Relaxed structures from a DFT study of C on Sn's site in free-standing monolayer 1T-SnS2

They can include metastable forms and reference structures, such as a clean host or a free molecule. Learned potentials proposed many of the starting structures, and made any amorphous part.

A slab (CS72Sn35, charge +1, net moment 1 μB), relaxed in r2SCAN+rVV10:
108
Lattice="21.931 0 0 -10.9655 18.9928 0 0 0 19" pbc="T T F"
S 10.715 17.015 7.716
S 10.946 10.564 7.843
S 14.617 10.561 7.818
S -5.484 13.737 7.831
S 12.756 13.778 7.771
S 20.272 0.767 7.893
S 12.832 1.044 7.937
S 9.14 1.065 7.947
S 10.971 4.205 7.918
S 14.679 4.183 7.925
S 16.489 7.342 7.893
S 9.119 7.37 7.915
S 12.803 7.366 7.861
S -3.643 10.537 7.866
S 0.005 10.525 7.936
S 7.289 10.544 7.917
S -1.827 13.725 7.89
S 1.818 13.707 7.93
S 5.446 13.701 7.946
S 9.101 13.791 7.935
S -3.66 16.924 7.94
S -0.007 16.887 7.926
S -7.265 17.021 7.913
S 16.554 1.01 8.021
S 7.266 4.204 8.001
S -1.787 7.338 7.984
S 5.446 7.332 8.001
S 3.634 10.518 7.95
S 7.217 16.83 7.995
S 3.64 16.867 7.958
S 5.444 1.072 8.053
S 18.433 4.102 8.078
S 1.818 7.327 8.062
C 10.652 18.707 8.147
S 0.079 4.13 8.242
S 3.506 4.111 8.247
S 1.15 0.386 8.724
Sn 12.75 15.881 9.188
Sn 14.637 6.318 9.346
Sn 12.791 9.503 9.286
Sn 16.441 9.5 9.314
Sn -3.654 12.646 9.323
Sn 10.939 12.688 9.293
Sn 14.598 12.684 9.264
Sn -5.457 15.776 9.344
Sn 7.398 0.003 9.45
Sn 16.495 3.128 9.442
Sn 9.164 3.178 9.418
Sn 12.827 3.161 9.384
Sn -3.647 6.322 9.43
Sn 7.326 6.34 9.439
Sn 10.983 6.335 9.353
Sn -1.839 9.5 9.39
Sn 1.823 9.501 9.447
Sn 5.479 9.499 9.416
Sn 9.143 9.504 9.353
Sn 3.64 12.643 9.407
Sn -0.006 12.654 9.378
Sn 7.283 12.653 9.394
Sn -1.814 15.815 9.381
Sn 1.817 15.819 9.404
Sn 0.04 18.99 9.401
Sn 3.683 18.971 9.433
Sn 5.49 3.194 9.542
Sn 5.435 15.794 9.459
Sn 9.015 15.854 9.528
Sn -0.019 6.373 9.563
Sn 3.663 6.359 9.554
Sn -7.041 18.885 9.632
Sn 7.354 18.871 9.567
Sn -1.743 3.18 9.767
Sn 1.735 3.341 10.009
S -9.358 18.224 10.482
S 12.79 11.65 10.731
S 11.032 14.841 10.748
S -7.381 14.852 10.726
S 12.809 5.288 10.823
S -3.695 8.486 10.834
S 10.991 8.463 10.794
S 14.613 8.465 10.772
S -5.525 11.647 10.757
S -1.858 11.62 10.829
S 9.166 11.621 10.811
S -3.667 14.741 10.817
S 7.34 2.093 10.927
S 10.987 2.11 10.861
S 14.629 2.106 10.88
S 9.171 5.286 10.869
S 16.444 5.277 10.863
S -0.028 8.51 10.934
S 3.675 8.494 10.938
S 7.336 8.46 10.865
S 1.806 11.616 10.879
S 5.475 11.589 10.873
S 3.61 14.74 10.894
S 7.252 14.681 10.926
S -0.021 14.759 10.856
S -1.79 17.918 10.882
S 1.818 17.927 10.879
S 5.424 17.899 10.946
S 3.661 2.004 11.02
S 18.289 2.046 10.975
S 5.517 5.293 10.985
S -1.875 5.389 11.029
S -5.353 17.828 11
S 9.089 17.834 10.953
S 1.862 5.493 11.186
S -0.041 2.277 11.284

A slab (CS72Sn35, charge +1, net moment 1 μB), relaxed in HSE06:
108
Lattice="21.9573 0 0 -10.9787 19.0156 0 0 0 19" pbc="T T F"
S 1.911 1.148 7.9
S 10.943 16.787 7.908
S 5.618 1.116 7.966
S 19.968 1.151 7.955
S 3.766 4.34 7.981
S 9.107 13.589 7.991
S 12.823 13.594 7.975
S -7.393 16.945 8.036
S 9.194 1.057 8.127
S 16.452 1.076 8.122
S -0.05 4.176 8.136
S 11.005 4.226 8.143
S 14.632 4.233 8.148
S 18.274 4.235 8.121
S 7.382 4.262 8.09
S 5.508 7.428 8.136
S 9.167 7.389 8.137
S 12.824 7.378 8.148
S 7.303 10.537 8.141
S 10.982 10.497 8.099
S 14.662 10.528 8.136
S -5.493 13.74 8.126
S -3.665 16.903 8.121
S 7.342 16.975 8.142
S 12.826 1.049 8.167
S -1.824 7.384 8.193
S 1.818 7.402 8.158
S 16.485 7.389 8.172
S -3.651 10.563 8.193
S -0.005 10.568 8.207
S 3.653 10.571 8.19
S -1.83 13.735 8.192
S 1.827 13.738 8.206
S 5.482 13.744 8.162
S 0.008 16.898 8.188
S 3.676 16.907 8.192
Sn 3.683 0.159 9.239
Sn 12.686 15.748 9.247
Sn 1.976 3.154 9.264
Sn 9.238 15.731 9.275
Sn 7.32 0.017 9.532
Sn 18.282 0.067 9.547
Sn 5.547 3.209 9.48
Sn 20.064 3.153 9.542
Sn 10.975 12.61 9.491
Sn 14.626 12.671 9.541
Sn -5.541 15.879 9.535
Sn 10.979 0.001 9.615
Sn 14.637 -0.002 9.625
Sn 9.171 3.172 9.576
Sn 12.807 3.167 9.608
Sn 16.438 3.189 9.583
Sn -3.656 6.344 9.628
Sn 0.017 6.321 9.614
Sn 3.684 6.35 9.558
Sn 10.989 6.335 9.604
Sn 14.642 6.344 9.612
Sn 7.338 6.351 9.581
Sn -5.487 9.51 9.623
Sn 1.83 9.509 9.641
Sn 5.496 9.506 9.616
Sn 9.149 9.489 9.587
Sn 12.819 9.491 9.585
Sn -3.673 12.695 9.626
Sn 3.661 12.681 9.642
Sn 7.324 12.654 9.565
Sn 5.515 15.845 9.617
Sn -1.85 15.853 9.623
Sn -1.826 9.512 9.656
Sn -0.006 12.683 9.664
Sn 1.831 15.845 9.653
C 21.885 0.044 10.838
S -0.037 1.769 10.931
S 3.679 2.131 10.853
S 1.84 5.131 10.929
S 10.976 14.768 10.863
S -7.469 14.895 10.885
S 7.456 14.861 10.936
S -5.653 18.043 10.879
S 9.429 18.168 10.936
S 7.306 2.121 10.983
S 18.288 2.123 11.028
S -1.799 5.202 11.05
S 5.5 5.267 10.996
S 9.155 5.275 11.039
S 10.988 8.45 11.044
S 9.168 11.621 11.005
S 12.798 11.631 10.994
S -3.729 14.834 11.042
S -1.878 17.977 11.043
S -9.595 18.22 10.958
S 10.98 2.114 11.057
S 14.654 2.111 11.058
S 12.821 5.275 11.06
S 16.48 5.271 11.061
S -3.656 8.441 11.091
S 0.01 8.418 11.088
S 3.662 8.421 11.061
S 7.332 8.444 11.055
S 14.64 8.452 11.064
S -1.848 11.632 11.099
S 1.836 11.62 11.1
S 5.518 11.637 11.064
S -5.525 11.657 11.05
S -0.017 14.806 11.097
S 3.694 14.802 11.088
S 1.841 17.966 11.086
S 5.574 17.977 11.051

A slab (CS72Sn35, charge +1, net moment 1 μB), relaxed in HSE06:
108
Lattice="21.9573 0 0 -10.9787 19.0156 0 0 0 19" pbc="T T F"
S 11.403 17.29 7.812
S 1.447 1.027 7.916
S 12.818 13.69 7.993
S 5.516 1.045 8.116
S 9.178 1.053 8.138
S 7.308 4.215 8.122
S 10.99 4.22 8.136
S 5.463 7.368 8.134
S 9.143 7.394 8.112
S 12.814 7.389 8.123
S -3.656 10.555 8.146
S 3.646 10.562 8.145
S 7.312 10.584 8.126
S 10.962 10.581 8.091
S 14.648 10.554 8.101
S -5.461 13.726 8.118
S -7.156 16.926 8.106
S 12.833 1.053 8.181
S 19.929 1.174 8.151
S 3.559 4.136 8.21
S -0.025 4.235 8.222
S 14.663 4.21 8.192
S -1.839 7.386 8.185
S 1.805 7.381 8.171
S 16.477 7.378 8.167
S -0.006 10.557 8.159
S -1.822 13.735 8.158
S 1.828 13.734 8.166
S 5.479 13.745 8.184
S 9.137 13.88 8.213
S -3.614 16.907 8.169
S 0.014 16.903 8.17
S 3.652 16.909 8.189
S 7.302 16.876 8.242
S 16.496 1.042 8.252
S 18.32 4.196 8.258
C -9.876 18.589 8.665
Sn -9.086 15.766 9.347
Sn 12.803 9.508 9.545
Sn -7.301 12.653 9.53
Sn 10.96 12.689 9.526
Sn 7.416 -0.001 9.605
Sn 11.016 0.004 9.62
Sn 5.483 3.197 9.578
Sn 9.162 3.182 9.579
Sn 12.82 3.176 9.62
Sn 3.631 6.334 9.608
Sn 7.315 6.343 9.568
Sn 10.979 6.344 9.568
Sn 14.639 6.335 9.611
Sn -1.831 9.496 9.616
Sn 1.823 9.498 9.608
Sn 5.47 9.496 9.579
Sn 9.142 9.509 9.556
Sn 16.468 9.497 9.592
Sn -3.637 12.648 9.594
Sn 0.006 12.662 9.609
Sn 3.645 12.663 9.615
Sn 7.283 12.658 9.611
Sn -5.414 15.794 9.595
Sn -1.79 15.832 9.622
Sn 1.829 15.841 9.628
Sn 14.647 0.002 9.669
Sn 16.484 3.16 9.694
Sn -0.022 6.344 9.658
Sn 18.293 6.34 9.661
Sn 5.436 15.851 9.655
Sn -7.043 18.97 9.657
Sn -1.81 3.166 9.781
Sn 1.708 3.198 9.769
Sn 7.342 18.995 9.751
Sn 8.946 15.836 9.876
S -9.409 18.264 10.327
S 11.082 14.897 10.91
S 3.657 2.033 11.011
S 7.307 2.106 11.021
S 5.488 5.274 11.035
S 9.138 5.291 11.02
S 12.786 5.304 11.049
S 3.667 8.45 11.049
S 7.32 8.457 11.014
S 10.972 8.476 11.005
S 14.613 8.481 11.029
S -5.512 11.644 11.026
S 9.164 11.645 11.01
S 12.798 11.666 10.968
S -7.366 14.84 10.955
S 9.208 17.952 10.993
S 10.964 2.123 11.053
S 14.614 2.12 11.11
S -0.018 2.175 11.133
S -1.852 5.348 11.14
S 1.855 5.331 11.125
S 16.444 5.306 11.104
S -3.681 8.485 11.074
S 0 8.467 11.08
S -1.831 11.616 11.061
S 1.826 11.608 11.065
S 5.478 11.588 11.054
S -3.646 14.765 11.064
S 0.002 14.774 11.076
S 3.633 14.766 11.088
S -5.415 17.904 11.123
S 5.453 17.931 11.137
S -1.804 17.956 11.077
S 1.821 17.952 11.091
S 18.277 2.108 11.187
S 7.215 14.692 11.188

A slab (CS72Sn35), relaxed in HSE06:
108
Lattice="21.9573 0 0 -10.9787 19.0156 0 0 0 19" pbc="T T F"
S 1.986 1.147 7.865
S 19.968 1.147 7.867
S 10.978 16.725 7.87
S 5.626 1.099 8.04
S 16.332 1.098 8.044
S 3.764 4.322 8.041
S 18.195 4.32 8.044
S 9.117 13.596 8.043
S 12.839 13.595 8.041
S -0.001 4.182 8.071
S -7.357 16.924 8.069
S 7.355 16.924 8.073
S 9.182 1.058 8.197
S 12.776 1.058 8.199
S 10.979 4.234 8.212
S 7.375 4.258 8.165
S 14.583 4.257 8.167
S -1.828 7.401 8.181
S 1.828 7.402 8.181
S 5.507 7.423 8.197
S 9.156 7.392 8.212
S 12.801 7.391 8.211
S 16.451 7.422 8.197
S 7.304 10.536 8.198
S 10.978 10.501 8.166
S 14.653 10.535 8.196
S -3.655 10.566 8.232
S 0 10.569 8.24
S 3.655 10.567 8.234
S -5.482 13.731 8.179
S -1.824 13.731 8.239
S 1.825 13.731 8.241
S 5.482 13.731 8.183
S -3.653 16.898 8.18
S 0.001 16.897 8.234
S 3.654 16.897 8.183
Sn 3.655 0.133 9.298
Sn 18.303 0.131 9.304
Sn 1.941 3.098 9.3
Sn 20.018 3.097 9.305
Sn 9.265 15.786 9.303
Sn 12.692 15.784 9.3
Sn 5.529 3.192 9.541
Sn 16.429 3.192 9.543
Sn 10.978 12.632 9.542
Sn 7.313 0.013 9.6
Sn 14.645 0.013 9.604
Sn 0 6.285 9.589
Sn 3.668 6.326 9.601
Sn 18.29 6.325 9.602
Sn 7.334 12.677 9.603
Sn 14.624 12.676 9.6
Sn -5.535 15.873 9.585
Sn 5.535 15.872 9.59
Sn 10.979 0.003 9.668
Sn 9.159 3.17 9.652
Sn 12.798 3.169 9.653
Sn 7.324 6.348 9.653
Sn 10.979 6.339 9.675
Sn 14.633 6.347 9.653
Sn -1.825 9.494 9.674
Sn 1.826 9.495 9.675
Sn 5.492 9.506 9.668
Sn 9.144 9.5 9.653
Sn 12.813 9.5 9.652
Sn 16.466 9.506 9.666
Sn -3.669 12.687 9.673
Sn 0 12.677 9.704
Sn 3.669 12.687 9.676
Sn -1.843 15.849 9.674
Sn 1.843 15.849 9.676
C -0.001 0.003 10.789
S 0 1.717 10.899
S 3.67 2.118 10.904
S 18.287 2.118 10.909
S -1.81 5.114 10.943
S 1.811 5.113 10.941
S 10.979 14.78 10.906
S -7.455 14.892 10.94
S 7.455 14.891 10.943
S -5.645 18.026 10.939
S 5.645 18.026 10.944
S -9.497 18.163 10.899
S 9.493 18.162 10.9
S 7.299 2.119 11.057
S 10.978 2.115 11.118
S 14.657 2.119 11.059
S 5.485 5.262 11.057
S 9.143 5.279 11.113
S 12.813 5.28 11.113
S 16.472 5.262 11.058
S -3.651 8.412 11.101
S 0 8.386 11.095
S 3.65 8.412 11.102
S 7.32 8.45 11.119
S 10.979 8.458 11.113
S 14.637 8.451 11.117
S -5.519 11.648 11.1
S -1.841 11.614 11.133
S 1.84 11.614 11.135
S 5.519 11.647 11.103
S 9.164 11.635 11.059
S 12.794 11.635 11.057
S -3.716 14.822 11.093
S -0.001 14.802 11.134
S 3.715 14.822 11.097
S -1.869 17.971 11.101
S 1.867 17.971 11.103

A slab (CS72Sn35, charge -1, net moment 1 μB), relaxed in r2SCAN+rVV10:
108
Lattice="21.931 0 0 -10.9655 18.9928 0 0 0 19" pbc="T T F"
S 5.542 1.082 7.906
S 9.153 1.053 7.949
S 7.301 4.221 7.942
S 5.461 7.365 7.934
S 9.136 7.387 7.936
S -0.005 10.55 7.95
S 14.63 10.539 7.949
S 3.645 10.557 7.932
S 7.318 10.58 7.934
S 10.961 10.559 7.942
S -5.475 13.701 7.948
S -1.826 13.716 7.948
S 1.827 13.722 7.949
S 12.8 13.652 7.906
S -7.269 16.859 7.926
S -3.637 16.883 7.948
S 1.63 0.804 7.997
S 16.452 1.041 8.043
S 12.798 1.056 7.981
S 19.973 1.131 7.984
S 3.563 4.12 8.028
S 0.022 4.195 8.034
S 10.971 4.218 7.957
S 14.632 4.214 7.994
S 18.29 4.225 8.043
S -1.826 7.38 7.976
S 1.803 7.37 7.964
S 12.798 7.382 7.957
S 16.45 7.382 7.982
S -3.655 10.545 7.957
S 5.485 13.746 7.964
S 9.179 13.847 8.028
S 0.006 16.885 7.957
S 3.662 16.884 7.975
S 7.344 16.876 8.034
S 11.084 17.178 7.996
C -10.025 18.45 8.833
Sn 3.764 0.031 9.349
Sn 12.821 15.717 9.349
Sn 7.345 0.004 9.41
Sn 10.989 0.006 9.429
Sn 5.468 3.186 9.417
Sn 9.143 3.171 9.411
Sn 12.813 3.163 9.444
Sn 3.624 6.316 9.416
Sn 7.303 6.335 9.397
Sn 10.967 6.33 9.412
Sn 14.632 6.315 9.445
Sn -1.825 9.475 9.424
Sn 1.824 9.485 9.41
Sn 5.471 9.503 9.386
Sn 9.131 9.501 9.397
Sn 12.791 9.489 9.412
Sn 16.455 9.473 9.43
Sn -3.643 12.647 9.415
Sn 14.634 12.63 9.411
Sn 0.011 12.656 9.411
Sn 3.663 12.671 9.41
Sn 7.308 12.696 9.415
Sn 10.94 12.664 9.417
Sn -5.464 15.817 9.4
Sn -1.808 15.824 9.415
Sn 1.847 15.836 9.423
Sn 14.657 0.012 9.467
Sn 18.418 0.022 9.528
Sn 20.155 3.032 9.529
Sn 16.49 3.141 9.483
Sn -0.028 6.297 9.467
Sn 18.284 6.294 9.468
Sn 5.498 15.869 9.466
Sn 1.703 3.152 9.665
Sn 9.088 15.943 9.665
S -9.435 18.109 10.437
S 3.694 2.06 10.895
S 7.306 2.111 10.869
S 10.949 2.119 10.892
S 14.594 2.129 10.938
S -1.841 5.297 10.933
S 5.486 5.286 10.875
S 9.125 5.284 10.871
S 12.769 5.29 10.897
S 16.419 5.289 10.939
S 7.302 8.446 10.853
S 10.952 8.448 10.871
S -3.661 8.457 10.902
S 0.006 8.454 10.894
S 3.669 8.451 10.864
S 14.605 8.452 10.893
S -5.483 11.609 10.885
S -1.822 11.607 10.88
S 1.834 11.603 10.872
S 5.481 11.59 10.863
S 9.131 11.599 10.875
S 12.79 11.61 10.869
S -7.308 14.775 10.872
S -3.652 14.77 10.875
S 0.003 14.768 10.88
S 3.647 14.76 10.893
S 11.028 14.764 10.895
S -5.484 17.934 10.872
S -1.83 17.937 10.884
S 1.811 17.935 10.901
S 5.457 17.939 10.933
S 18.245 2.128 11.017
S 1.865 5.348 10.96
S 7.267 14.704 10.959
S -0.014 2.238 11.094
S 9.02 17.887 11.094

A slab (CS72Sn35, charge -1, net moment 1 μB), relaxed in r2SCAN+rVV10:
108
Lattice="21.931 0 0 -10.9655 18.9928 0 0 0 19" pbc="T T F"
S 1.95 1.128 7.858
S 19.976 1.129 7.859
S 10.965 16.738 7.859
S -0.001 4.217 8.035
S -7.315 16.885 8.035
S 7.313 16.885 8.035
S 5.568 1.073 8.068
S 16.362 1.073 8.068
S 3.714 4.287 8.067
S 18.218 4.286 8.068
S 9.11 13.634 8.065
S 12.82 13.634 8.066
S 9.159 1.054 8.194
S 12.77 1.054 8.194
S 7.345 4.24 8.167
S 10.965 4.224 8.207
S 14.584 4.241 8.167
S -1.828 7.398 8.168
S 1.828 7.398 8.168
S 5.492 7.405 8.192
S 9.141 7.384 8.205
S 12.789 7.384 8.205
S 16.438 7.405 8.192
S 7.298 10.533 8.191
S 10.965 10.51 8.165
S 14.632 10.533 8.191
S -3.653 10.553 8.216
S -0.001 10.557 8.217
S 3.651 10.553 8.215
S -5.474 13.712 8.168
S -1.824 13.715 8.217
S 1.822 13.715 8.217
S 5.472 13.712 8.168
S -3.646 16.878 8.169
S -0.001 16.88 8.217
S 3.645 16.877 8.169
Sn 3.56 0.083 9.356
Sn 18.369 0.082 9.358
Sn 1.852 3.045 9.355
Sn 20.079 3.043 9.359
Sn 9.255 15.867 9.355
Sn 12.675 15.867 9.356
Sn 7.274 0.01 9.616
Sn 14.655 0.011 9.615
Sn 5.48 3.164 9.557
Sn 16.45 3.164 9.556
Sn 0 6.273 9.589
Sn 3.646 6.296 9.615
Sn 18.284 6.295 9.614
Sn 7.336 12.687 9.612
Sn 10.965 12.664 9.554
Sn 14.594 12.687 9.613
Sn -5.533 15.857 9.59
Sn 5.532 15.856 9.589
Sn 10.965 0.003 9.671
Sn 9.135 3.16 9.66
Sn 12.795 3.16 9.66
Sn 7.304 6.331 9.658
Sn 10.965 6.331 9.677
Sn 14.626 6.331 9.659
Sn -1.825 9.48 9.671
Sn 1.823 9.48 9.671
Sn 5.485 9.495 9.668
Sn 9.134 9.501 9.657
Sn 12.795 9.501 9.657
Sn 16.445 9.495 9.669
Sn -3.669 12.673 9.671
Sn -0.001 12.662 9.691
Sn 3.667 12.673 9.67
Sn -1.844 15.833 9.672
Sn 1.843 15.833 9.672
C -0.001 0.001 10.702
S 0 1.745 10.95
S 3.638 2.101 10.949
S 10.964 14.79 10.948
S -9.456 18.121 10.948
S 9.454 18.121 10.949
S 18.29 2.101 10.951
S -1.791 5.123 10.984
S 1.79 5.122 10.984
S -7.426 14.881 10.984
S 7.425 14.881 10.983
S -5.636 17.982 10.984
S 5.634 17.982 10.985
S 7.28 2.115 11.085
S 10.965 2.113 11.137
S 14.649 2.115 11.085
S 5.472 5.249 11.084
S 16.458 5.249 11.084
S 9.13 5.272 11.132
S 12.799 5.273 11.132
S -3.646 8.402 11.117
S -0.001 8.386 11.107
S 3.645 8.403 11.117
S 7.312 8.441 11.134
S 10.965 8.45 11.13
S 14.618 8.441 11.134
S -5.513 11.635 11.116
S -1.838 11.601 11.141
S 1.836 11.601 11.141
S 5.512 11.635 11.116
S 9.156 11.63 11.082
S 12.774 11.63 11.082
S -3.704 14.8 11.108
S -0.001 14.783 11.142
S 3.703 14.8 11.108
S -1.867 17.949 11.119
S 1.866 17.949 11.118

A slab (CS72Sn35, charge -1, net moment 3 μB), relaxed in r2SCAN+rVV10:
108
Lattice="21.931 0 0 -10.9655 18.9928 0 0 0 19" pbc="T T F"
S 5.554 1.073 7.897
S 9.162 1.053 7.948
S 7.31 4.215 7.935
S 5.455 7.368 7.94
S 9.146 7.382 7.936
S 3.656 10.552 7.95
S 7.312 10.586 7.945
S 10.97 10.557 7.942
S 12.809 13.649 7.904
S -5.473 13.699 7.947
S -7.255 16.85 7.907
S -3.633 16.882 7.945
S 1.59 0.824 7.969
S 12.834 1.048 8.003
S 3.551 4.128 8.014
S 10.977 4.217 7.963
S 14.657 4.2 8.029
S -1.831 7.369 8.015
S 1.809 7.362 7.981
S 12.802 7.38 7.964
S 16.471 7.359 8.003
S -3.638 10.532 7.97
S -0.002 10.544 7.969
S 14.632 10.535 7.951
S -1.806 13.705 7.956
S 1.835 13.723 7.971
S 5.496 13.747 7.99
S 9.166 13.858 8.032
S 0.029 16.877 7.969
S 3.675 16.893 8.02
S 11.04 17.211 7.981
S 16.501 1.046 8.116
S 19.975 1.129 8.121
S -0.028 4.193 8.077
S 18.301 4.19 8.108
S 7.328 16.92 8.098
C -10.043 18.465 8.814
Sn 3.777 0.015 9.35
Sn 10.984 -0.001 9.441
Sn 5.47 3.177 9.407
Sn 9.14 3.168 9.411
Sn 3.631 6.31 9.425
Sn 7.305 6.331 9.396
Sn 10.964 6.331 9.417
Sn -5.475 9.484 9.443
Sn -1.82 9.487 9.45
Sn 1.833 9.488 9.432
Sn 5.478 9.498 9.401
Sn 9.134 9.5 9.4
Sn 12.791 9.494 9.415
Sn -7.29 12.632 9.412
Sn -3.638 12.65 9.424
Sn 0.014 12.655 9.429
Sn 3.665 12.661 9.435
Sn 7.315 12.69 9.434
Sn 10.948 12.668 9.417
Sn 12.837 15.719 9.355
Sn -5.456 15.812 9.395
Sn -1.807 15.819 9.423
Sn -3.616 18.991 9.408
Sn 14.634 -0.001 9.515
Sn 12.802 3.165 9.464
Sn -3.651 6.325 9.512
Sn -0.01 6.318 9.497
Sn 14.624 6.325 9.465
Sn 1.841 15.826 9.452
Sn 5.49 15.842 9.511
Sn 1.717 3.138 9.628
Sn 16.465 3.156 9.557
Sn -1.806 3.143 9.663
Sn 9.101 15.933 9.66
Sn 7.356 18.982 9.688
S -9.466 18.134 10.42
S 3.672 2.069 10.889
S 7.31 2.102 10.867
S 10.941 2.119 10.903
S 5.478 5.274 10.875
S 9.131 5.276 10.874
S 12.765 5.292 10.914
S 3.673 8.436 10.88
S 7.302 8.444 10.862
S 10.961 8.445 10.876
S -3.656 8.466 10.933
S 0.006 8.462 10.924
S 14.601 8.459 10.905
S -5.488 11.615 10.897
S -1.814 11.607 10.901
S 1.83 11.604 10.897
S 5.492 11.587 10.884
S 9.136 11.608 10.883
S 12.801 11.611 10.873
S -7.288 14.769 10.876
S -3.658 14.775 10.883
S 0.006 14.761 10.901
S 3.638 14.755 10.93
S 11.014 14.777 10.904
S -5.466 17.922 10.873
S -1.836 17.939 10.894
S 1.807 17.927 10.934
S 14.589 2.117 10.978
S -1.846 5.346 11.014
S 1.86 5.311 10.968
S 16.427 5.302 10.977
S 7.288 14.716 10.985
S 5.412 17.921 11.024
S 18.23 2.144 11.103
S -0.02 2.167 11.056
S 9.072 17.911 11.094

A slab (CS72Sn35, charge -1, net moment 1 μB), relaxed in HSE06:
108
Lattice="21.9573 0 0 -10.9787 19.0156 0 0 0 19" pbc="T T F"
S 5.559 1.089 7.915
S 12.814 13.659 7.912
S -7.266 16.874 7.922
S 1.654 0.79 8.005
S 9.17 1.06 7.969
S 12.812 1.06 8.01
S 19.967 1.149 7.996
S 7.313 4.229 7.967
S 10.986 4.225 7.989
S 14.647 4.22 8.028
S -1.831 7.39 7.996
S 1.806 7.38 7.985
S 5.47 7.375 7.958
S 9.148 7.395 7.964
S 12.812 7.389 7.987
S 16.466 7.39 8.008
S 14.645 10.545 7.966
S -3.66 10.554 7.971
S -0.004 10.562 7.965
S 3.65 10.57 7.951
S 7.325 10.59 7.957
S 10.972 10.568 7.965
S -5.479 13.71 7.951
S -1.826 13.732 7.958
S 1.83 13.739 7.966
S 5.49 13.761 7.986
S -3.634 16.906 7.953
S 0.01 16.909 7.974
S 3.664 16.906 7.998
S 11.123 17.192 8.005
S 16.462 1.045 8.071
S 3.566 4.131 8.053
S 0.028 4.205 8.056
S 18.304 4.237 8.07
S 9.183 13.861 8.051
S 7.351 16.889 8.056
C -10.013 18.46 8.832
Sn 3.779 0.028 9.331
Sn 12.843 15.731 9.329
Sn 7.358 0.004 9.406
Sn 11.003 0.007 9.437
Sn 5.477 3.191 9.422
Sn 9.155 3.176 9.423
Sn 3.63 6.329 9.422
Sn 7.312 6.343 9.408
Sn 10.98 6.338 9.428
Sn -1.828 9.488 9.425
Sn 1.825 9.498 9.413
Sn 5.476 9.515 9.393
Sn 9.141 9.511 9.407
Sn 12.805 9.499 9.421
Sn 16.474 9.484 9.434
Sn 14.654 12.642 9.403
Sn -3.647 12.662 9.407
Sn 0.01 12.671 9.409
Sn 3.665 12.685 9.413
Sn 7.312 12.707 9.421
Sn 10.953 12.677 9.419
Sn -5.467 15.834 9.38
Sn -1.809 15.843 9.408
Sn 1.848 15.855 9.427
Sn 14.673 0.013 9.481
Sn 18.439 0.022 9.536
Sn 20.178 3.037 9.536
Sn 16.511 3.145 9.498
Sn 12.829 3.168 9.463
Sn -0.031 6.309 9.472
Sn 14.649 6.322 9.461
Sn 18.303 6.303 9.479
Sn 5.499 15.888 9.473
Sn 1.71 3.175 9.679
Sn 9.084 15.947 9.678
S -9.41 18.111 10.422
S 7.309 8.457 10.847
S -7.313 14.789 10.84
S -3.66 14.79 10.847
S -5.485 17.954 10.842
S 3.699 2.058 10.873
S 7.315 2.111 10.858
S 10.96 2.12 10.891
S 14.611 2.131 10.94
S -1.843 5.309 10.925
S 5.491 5.292 10.867
S 9.134 5.291 10.869
S 12.783 5.298 10.9
S 16.439 5.297 10.938
S -3.665 8.471 10.892
S 0.005 8.469 10.882
S 3.672 8.464 10.855
S 10.964 8.46 10.868
S 14.622 8.465 10.888
S -5.488 11.625 10.866
S -1.827 11.624 10.861
S 1.833 11.618 10.858
S 5.484 11.603 10.855
S 9.141 11.614 10.865
S 12.807 11.626 10.855
S -0.001 14.784 10.863
S 3.647 14.776 10.883
S 11.045 14.783 10.871
S -1.832 17.956 10.869
S 1.812 17.953 10.894
S 5.461 17.957 10.926
S 18.267 2.131 11.015
S 1.868 5.367 10.956
S 7.265 14.713 10.956
S -0.01 2.258 11.088
S 9.02 17.895 11.086
